Relaxed point defects in Co9Si4B2 (I-42m)

Each is one defect in a periodic cell, named by the atoms that it adds and removes. Nearby atoms may have rearranged, and its site needn't be the most stable one. Unless it was free, the lattice is the bulk crystal's, which may come from another functional.

One interstitial N atom (B10Co45NSi20, net moment 33.2 μB), relaxed in r2SCAN with the lattice free:
76
Lattice="4.2582 4.2481 6.2645 8.4998 0.0074 -4.1701 8.5003 8.5149 -8.3544" pbc="T T T"
B 12.738 8.498 -10.406
Si 15.665 7.184 -9.552
Co 13.397 6.768 -9.418
Co 14.487 9.175 -9.359
Co 16.999 8.526 -8.365
B 12.746 8.51 -8.34
Si 14.059 5.575 -7.489
Co 10.249 4.915 -7.282
Co 12.091 6.768 -7.28
Co 14.49 7.85 -7.335
Co 11.016 9.168 -7.331
Co 13.416 10.251 -7.278
Co 17.67 11.034 -7.338
Si 9.829 7.183 -7.119
Si 15.687 9.826 -7.11
B 12.754 8.51 -6.265
Co 12.747 4.26 -6.237
Si 15.656 7.19 -5.414
Si 9.85 9.846 -5.38
Si 18.326 9.843 -5.422
Co 6.751 4.923 -5.261
Co 10.242 3.592 -5.247
Co 9.156 6.008 -5.201
Co 13.403 6.766 -5.247
Co 11.01 7.854 -5.198
Co 14.49 9.172 -5.197
Co 12.106 10.254 -5.247
Co 16.343 11.023 -5.199
Co 18.745 12.082 -5.239
Si 11.425 5.588 -5.045
Si 14.076 11.443 -5.03
B 8.543 4.288 -4.193
B 12.755 8.512 -4.181
Co 16.943 8.57 -4.228
N 6.42 2.087 -4.056
Si 14.063 5.576 -3.324
Si 11.446 11.422 -3.322
Co 7.842 6.007 -3.162
Co 14.489 7.851 -3.161
Co 11.011 9.165 -3.167
Co 4.833 1.663 -3.103
Co 9.196 2.521 -3.15
Co 6.838 3.673 -3.106
Co 10.253 4.918 -3.114
Co 12.097 6.768 -3.111
Co 13.415 10.25 -3.107
Co 15.266 12.1 -3.104
Si 9.825 7.191 -2.983
Si 15.672 9.839 -2.935
Si 7.341 1.166 -2.755
B 8.52 4.259 -2.067
B 12.765 8.511 -2.099
Co 12.797 12.72 -2.101
Si 1.34 1.313 -1.222
Co 3.599 1.747 -1.067
Co 10.259 3.607 -1.071
Co 6.756 4.909 -1.073
Co 13.422 6.764 -1.075
Co 12.1 10.245 -1.074
Co 7.847 2.512 -1.007
Co 9.153 6.011 -1.036
Co 11.008 7.86 -1.036
Si 11.429 5.595 -0.945
Si 5.563 2.939 -0.823
B 8.488 4.256 -0.023
B 12.767 8.524 -0.036
Si 2.952 2.931 0.856
Si 9.791 7.222 0.934
Co 10.236 4.858 1.046
Co 7.834 6.005 1.002
Co 12.159 6.778 1.046
Co 6.759 3.595 1.074
Co 4.27 4.24 2.081
B 8.473 4.214 2.077
Si 7.2 7.191 2.936
Co 6.76 4.911 3.111
